Relaxed structures: R3m MoS2(0001) on Pbcn CaB2O4(001)

11 cells of MoS2(0001) on 2 of CaB2O4(001), with [41-50] along [010]; the film is strained by +4.4% and −1.0% in the plane and −0.4% along its normal. The learned potential PET-MAD placed the film on the substrate, for up to three pairs of terminations. DFT then relaxed up to 6 Å on each side of the interface, with the rest of the substrate held and the rest of the film rigid, and the same atoms of each slab alone.

The interface (48 B, 24 Ca, 44 Mo, 96 O and 88 S atoms), relaxed in r2SCAN+rVV10:
300
Lattice="8.5528 0 0 0 11.6217 0 0 0 56" pbc="T T F"
O 1.143 0.951 7.55
O 5.42 0.951 7.55
B 1.548 2.208 7.524
B 5.825 2.208 7.524
O 2.939 2.421 7.55
O 7.215 2.421 7.55
B 3.686 3.597 7.522
B 7.962 3.597 7.522
O 3.28 4.854 7.544
O 7.556 4.854 7.544
O 0.8 3.383 7.551
O 5.076 3.383 7.551
Ca 3.379 0.091 8.289
Ca 7.655 0.091 8.289
Ca 1.238 5.715 8.286
Ca 5.515 5.715 8.286
O 0.584 8.207 8.482
O 4.861 8.207 8.482
O 2.722 9.221 8.486
O 6.998 9.221 8.486
B 3.49 8.093 8.79
B 7.766 8.093 8.79
B 1.351 9.335 8.793
B 5.628 9.335 8.793
O 3.035 6.958 9.289
O 7.312 6.958 9.289
O 0.894 10.467 9.294
O 5.17 10.467 9.294
O 3.296 1.006 10.361
O 7.572 1.006 10.361
O 1.158 4.804 10.36
O 5.434 4.804 10.36
B 2.864 2.239 10.582
B 7.141 2.239 10.582
B 0.726 3.57 10.581
B 5.003 3.57 10.581
O 1.483 2.417 10.723
O 5.76 2.417 10.723
O 3.622 3.392 10.723
O 7.898 3.392 10.723
Ca 3.125 5.844 11.312
Ca 7.401 5.844 11.312
Ca 0.986 11.585 11.314
Ca 5.262 11.585 11.314
O 3.606 8.224 12.009
O 7.882 8.224 12.009
O 1.468 9.208 12.014
O 5.744 9.208 12.014
B 0.714 8.051 12.113
B 4.99 8.051 12.113
B 2.852 9.381 12.114
B 7.128 9.381 12.114
O 1.151 6.813 12.273
O 5.427 6.813 12.273
O 3.289 10.62 12.273
O 7.565 10.62 12.273
O 0.988 1.002 13.412
O 5.264 1.002 13.412
O 3.126 4.809 13.412
O 7.402 4.809 13.412
B 1.423 2.235 13.613
B 5.699 2.235 13.613
B 3.561 3.575 13.613
B 7.838 3.575 13.613
O 2.809 2.413 13.745
O 7.086 2.413 13.745
O 0.671 3.398 13.745
O 4.948 3.398 13.745
Ca 3.301 0 14.368
Ca 7.577 0 14.368
Ca 1.163 5.811 14.368
Ca 5.439 5.811 14.368
O 0.671 8.224 14.992
O 4.948 8.224 14.992
O 2.809 9.209 14.992
O 7.086 9.209 14.992
B 3.561 8.046 15.123
B 7.838 8.046 15.123
B 1.423 9.386 15.123
B 5.699 9.386 15.123
O 3.126 6.813 15.325
O 7.402 6.813 15.325
O 0.988 10.62 15.325
O 5.264 10.62 15.325
O 3.289 1.002 16.464
O 7.565 1.002 16.464
O 1.151 4.809 16.464
O 5.427 4.809 16.464
B 2.853 2.235 16.665
B 7.13 2.235 16.665
B 0.715 3.575 16.665
B 4.992 3.575 16.665
O 1.467 2.413 16.797
O 5.743 2.413 16.797
O 3.605 3.398 16.797
O 7.882 3.398 16.797
Ca 0.975 0 17.42
Ca 5.252 0 17.42
Ca 3.114 5.811 17.42
Ca 7.39 5.811 17.42
O 3.605 8.224 18.044
O 7.882 8.224 18.044
O 1.467 9.209 18.044
O 5.743 9.209 18.044
B 0.715 8.046 18.175
B 4.992 8.046 18.175
B 2.853 9.386 18.175
B 7.13 9.386 18.175
O 1.151 6.813 18.377
O 5.427 6.813 18.377
O 3.289 10.62 18.377
O 7.565 10.62 18.377
O 0.986 0.993 19.512
O 5.258 0.993 19.516
O 3.123 4.812 19.509
O 7.397 4.815 19.514
B 7.833 3.571 19.649
B 1.419 2.236 19.655
B 5.695 2.236 19.656
O 7.081 2.41 19.736
O 0.666 3.397 19.738
B 3.557 3.57 19.659
O 2.804 2.411 19.756
O 4.943 3.396 19.757
Ca 3.278 0.043 20.465
Ca 7.56 0.041 20.463
Ca 1.144 5.763 20.463
Ca 5.417 5.765 20.462
O 0.625 8.226 21.041
O 4.906 8.228 21.049
O 2.767 9.194 21.039
O 7.042 9.203 21.043
B 3.525 8.041 21.186
B 7.797 8.046 21.188
B 1.387 9.379 21.182
B 5.661 9.385 21.19
O 3.102 6.803 21.407
O 7.368 6.813 21.423
O 0.964 10.616 21.412
O 5.232 10.619 21.422
O 3.372 1.18 22.504
O 7.718 1.215 22.458
O 1.284 4.601 22.473
O 5.525 4.625 22.494
B 7.237 2.306 23.021
B 5.084 3.506 23.04
B 2.938 2.291 23.072
B 0.813 3.515 23.056
O 5.862 2.382 23.337
O 1.575 2.402 23.429
O 3.723 3.401 23.399
O 7.991 3.43 23.378
Ca 3.052 5.867 23.478
Ca 7.308 5.882 23.491
Ca 0.915 11.563 23.472
Ca 5.174 11.551 23.493
O 3.482 8.225 24.047
O 0.998 6.763 24.118
B 0.598 8.022 24.123
B 4.873 8.023 24.137
O 7.761 8.239 24.106
O 1.347 9.196 24.101
O 5.623 9.197 24.11
B 2.739 9.398 24.122
B 7.013 9.414 24.122
O 7.416 10.672 24.098
O 5.277 6.769 24.183
O 3.157 10.648 24.171
S 5.094 0.294 26.999
S 8.207 1.352 26.993
S 2.759 2.417 26.982
S 5.874 3.49 26.982
S 0.43 4.551 26.993
S 3.531 5.614 26.996
S 6.663 6.67 27.03
S 1.961 10.87 27.036
S 1.202 7.73 27.061
S 4.312 8.774 27.053
S 7.428 9.803 27.064
Mo 3.268 0.655 28.538
Mo 6.382 1.714 28.523
Mo 0.939 2.767 28.524
Mo 4.048 3.823 28.518
Mo 7.161 4.879 28.54
Mo 1.715 5.938 28.552
Mo 4.829 6.991 28.557
Mo 7.939 8.046 28.599
Mo 2.491 9.111 28.587
Mo 5.605 10.162 28.574
Mo 0.155 11.22 28.573
S 5.091 0.334 30.076
S 8.195 1.391 30.073
S 2.76 2.434 30.06
S 5.863 3.48 30.059
S 0.428 4.529 30.072
S 3.54 5.58 30.074
S 6.642 6.631 30.103
S 1.215 7.697 30.121
S 4.321 8.759 30.112
S 7.421 9.829 30.125
S 1.985 10.899 30.105
S 6.947 0.023 33.149
S 1.504 1.08 33.149
S 4.614 2.136 33.149
S 7.724 3.193 33.149
S 2.281 4.249 33.149
S 5.391 5.306 33.149
S 8.502 6.362 33.149
S 3.059 7.419 33.149
S 6.169 8.475 33.149
S 0.726 9.532 33.149
S 3.836 10.588 33.149
Mo 5.123 0.363 34.691
Mo 8.233 1.419 34.691
Mo 2.79 2.476 34.691
Mo 5.9 3.532 34.691
Mo 0.458 4.589 34.691
Mo 3.568 5.645 34.691
Mo 6.678 6.702 34.691
Mo 1.235 7.758 34.691
Mo 4.345 8.815 34.691
Mo 7.455 9.871 34.691
Mo 2.013 10.928 34.691
S 6.944 0.021 36.232
S 1.501 1.077 36.232
S 4.611 2.134 36.232
S 7.721 3.19 36.232
S 2.279 4.247 36.232
S 5.389 5.303 36.232
S 8.499 6.36 36.232
S 3.056 7.416 36.232
S 6.166 8.473 36.232
S 0.724 9.529 36.232
S 3.834 10.586 36.232
S 3.318 0.727 39.326
S 6.428 1.784 39.326
S 0.985 2.841 39.326
S 4.096 3.897 39.326
S 7.206 4.954 39.326
S 1.763 6.01 39.326
S 4.873 7.066 39.326
S 7.983 8.123 39.326
S 2.54 9.18 39.326
S 5.651 10.236 39.326
S 0.208 11.293 39.326
Mo 6.937 0.011 40.868
Mo 1.494 1.067 40.868
Mo 4.604 2.124 40.868
Mo 7.715 3.18 40.868
Mo 2.272 4.237 40.868
Mo 5.382 5.293 40.868
Mo 8.492 6.35 40.868
Mo 3.049 7.406 40.868
Mo 6.159 8.463 40.868
Mo 0.717 9.519 40.868
Mo 3.827 10.576 40.868
S 3.316 0.725 42.409
S 6.426 1.782 42.409
S 0.983 2.838 42.409
S 4.093 3.895 42.409
S 7.203 4.951 42.409
S 1.76 6.008 42.409
S 4.87 7.064 42.409
S 7.981 8.121 42.409
S 2.538 9.177 42.409
S 5.648 10.234 42.409
S 0.205 11.29 42.409
S 5.151 0.42 45.441
S 8.261 1.477 45.441
S 2.818 2.534 45.441
S 5.929 3.59 45.441
S 0.486 4.646 45.441
S 3.596 5.703 45.441
S 6.706 6.76 45.441
S 1.264 7.816 45.441
S 4.374 8.873 45.441
S 7.484 9.929 45.441
S 2.041 10.986 45.441
Mo 3.328 0.758 46.981
Mo 6.438 1.815 46.981
Mo 0.996 2.871 46.981
Mo 4.106 3.928 46.981
Mo 7.216 4.984 46.981
Mo 1.773 6.041 46.981
Mo 4.883 7.097 46.981
Mo 7.993 8.154 46.981
Mo 2.55 9.21 46.981
Mo 5.661 10.267 46.981
Mo 0.218 11.323 46.981
S 5.149 0.418 48.522
S 8.26 1.474 48.522
S 2.817 2.531 48.522
S 5.927 3.587 48.522
S 0.484 4.644 48.522
S 3.594 5.7 48.522
S 6.704 6.757 48.522
S 1.262 7.813 48.522
S 4.372 8.87 48.522
S 7.482 9.926 48.522
S 2.039 10.983 48.522

The strained slab of R3m MoS2(0001) alone (44 Mo and 88 S atoms), relaxed in r2SCAN+rVV10:
132
Lattice="8.5528 0 0 0 11.6217 0 0 0 34.56" pbc="T T F"
S 5.082 0.307 6.528
S 8.192 1.364 6.528
S 2.749 2.42 6.528
S 5.859 3.477 6.528
S 0.416 4.533 6.528
S 3.527 5.59 6.528
S 6.637 6.646 6.528
S 1.194 7.702 6.528
S 4.304 8.759 6.528
S 7.414 9.816 6.528
S 1.972 10.872 6.528
Mo 3.261 0.647 8.064
Mo 6.371 1.704 8.064
Mo 0.928 2.76 8.064
Mo 4.038 3.817 8.064
Mo 7.149 4.873 8.064
Mo 1.706 5.93 8.064
Mo 4.816 6.986 8.064
Mo 7.926 8.043 8.064
Mo 2.483 9.1 8.064
Mo 5.593 10.156 8.064
Mo 0.151 11.213 8.064
S 5.082 0.307 9.6
S 8.192 1.363 9.6
S 2.749 2.42 9.6
S 5.859 3.476 9.6
S 0.417 4.533 9.6
S 3.527 5.589 9.6
S 6.637 6.646 9.6
S 1.194 7.702 9.6
S 4.304 8.759 9.6
S 7.414 9.815 9.6
S 1.972 10.872 9.6
S 1.467 1.047 12.655
S 4.577 2.103 12.655
S 7.687 3.16 12.655
S 2.244 4.216 12.655
S 5.354 5.273 12.655
S 8.464 6.329 12.655
S 3.022 7.386 12.655
S 6.132 8.442 12.655
S 0.689 9.499 12.655
S 3.799 10.556 12.655
S 6.909 11.612 12.655
Mo 5.086 0.33 14.196
Mo 8.196 1.387 14.196
Mo 2.753 2.443 14.196
Mo 5.863 3.5 14.196
Mo 0.42 4.556 14.196
Mo 3.531 5.613 14.196
Mo 6.641 6.669 14.196
Mo 1.198 7.726 14.196
Mo 4.308 8.782 14.196
Mo 7.418 9.839 14.196
Mo 1.976 10.895 14.196
S 1.464 1.044 15.738
S 4.574 2.101 15.738
S 7.684 3.158 15.738
S 2.242 4.214 15.738
S 5.352 5.271 15.738
S 8.462 6.327 15.738
S 3.019 7.384 15.738
S 6.129 8.44 15.738
S 0.687 9.497 15.738
S 3.797 10.553 15.738
S 6.907 11.61 15.738
S 3.281 0.695 18.832
S 6.391 1.751 18.832
S 0.948 2.808 18.832
S 4.058 3.864 18.832
S 7.168 4.921 18.832
S 1.726 5.977 18.832
S 4.836 7.034 18.832
S 7.946 8.09 18.832
S 2.503 9.147 18.832
S 5.613 10.203 18.832
S 0.171 11.26 18.832
Mo 1.457 1.034 20.373
Mo 4.567 2.091 20.373
Mo 7.677 3.147 20.373
Mo 2.235 4.204 20.373
Mo 5.345 5.26 20.373
Mo 8.455 6.317 20.373
Mo 3.012 7.373 20.373
Mo 6.122 8.43 20.373
Mo 0.68 9.486 20.373
Mo 3.79 10.543 20.373
Mo 6.9 11.6 20.373
S 3.278 0.692 21.914
S 6.388 1.749 21.914
S 0.946 2.805 21.914
S 4.056 3.862 21.914
S 7.166 4.918 21.914
S 1.723 5.975 21.914
S 4.833 7.031 21.914
S 7.944 8.088 21.914
S 2.501 9.145 21.914
S 5.611 10.201 21.914
S 0.168 11.258 21.914
S 5.114 0.388 24.946
S 8.224 1.444 24.946
S 2.781 2.501 24.946
S 5.891 3.557 24.946
S 0.449 4.614 24.946
S 3.559 5.67 24.946
S 6.669 6.727 24.946
S 1.226 7.783 24.946
S 4.337 8.84 24.946
S 7.447 9.896 24.946
S 2.004 10.953 24.946
Mo 3.291 0.725 26.487
Mo 6.401 1.782 26.487
Mo 0.958 2.838 26.487
Mo 4.069 3.895 26.487
Mo 7.179 4.951 26.487
Mo 1.736 6.008 26.487
Mo 4.846 7.064 26.487
Mo 7.956 8.121 26.487
Mo 2.513 9.178 26.487
Mo 5.623 10.234 26.487
Mo 0.181 11.291 26.487
S 5.112 0.385 28.028
S 8.223 1.441 28.028
S 2.78 2.498 28.028
S 5.89 3.554 28.028
S 0.447 4.611 28.028
S 3.557 5.668 28.028
S 6.667 6.724 28.028
S 1.225 7.78 28.028
S 4.335 8.837 28.028
S 7.445 9.894 28.028
S 2.002 10.95 28.028
